Relaxed crystal structures

Ac2BiI2 (R-3m), relaxed in rev-vdW-DF2:
{"group": "R-3m", "cell": {"a": 4.749, "c": 33.12}, "sites": [["Ac", "6c", 0, 0, 0.3904], ["Bi", "3a", 0, 0, 0], ["I", "6c", 0, 0, 0.2147]]}

Ba2IrI2 (R-3m), relaxed in rev-vdW-DF2:
{"group": "R-3m", "cell": {"a": 4.685, "c": 33.389}, "sites": [["Ba", "6c", 0, 0, 0.3897], ["Ir", "3a", 0, 0, 0], ["I", "6c", 0, 0, 0.2158]]}

Ba2AuI2 (R-3m), relaxed in rev-vdW-DF2:
{"group": "R-3m", "cell": {"a": 4.84, "c": 33.185}, "sites": [["Ba", "6c", 0, 0, 0.3914], ["Au", "3a", 0, 0, 0], ["I", "6c", 0, 0, 0.2158]]}

PbAc2I2 (R-3m), relaxed in rev-vdW-DF2:
{"group": "R-3m", "cell": {"a": 4.821, "c": 32.75}, "sites": [["Ac", "6c", 0, 0, 0.3898], ["Pb", "3a", 0, 0, 0], ["I", "6c", 0, 0, 0.2158]]}

TlAc2I2 (R-3m), relaxed in rev-vdW-DF2:
{"group": "R-3m", "cell": {"a": 4.595, "c": 34.791}, "sites": [["Ac", "6c", 0, 0, 0.3922], ["Tl", "3a", 0, 0, 0], ["I", "6c", 0, 0, 0.2136]]}

La2BiI2 (R-3m), relaxed in rev-vdW-DF2:
{"group": "R-3m", "cell": {"a": 4.573, "c": 32.77}, "sites": [["La", "6c", 0, 0, 0.3898], ["Bi", "3a", 0, 0, 0], ["I", "6c", 0, 0, 0.2163]]}

La2BiI2 (R-3m), relaxed in r2SCAN+rVV10:
{"group": "R-3m", "cell": {"a": 4.592, "c": 32.894}, "sites": [["La", "6c", 0, 0, 0.3894], ["Bi", "3a", 0, 0, 0], ["I", "6c", 0, 0, 0.2168]]}
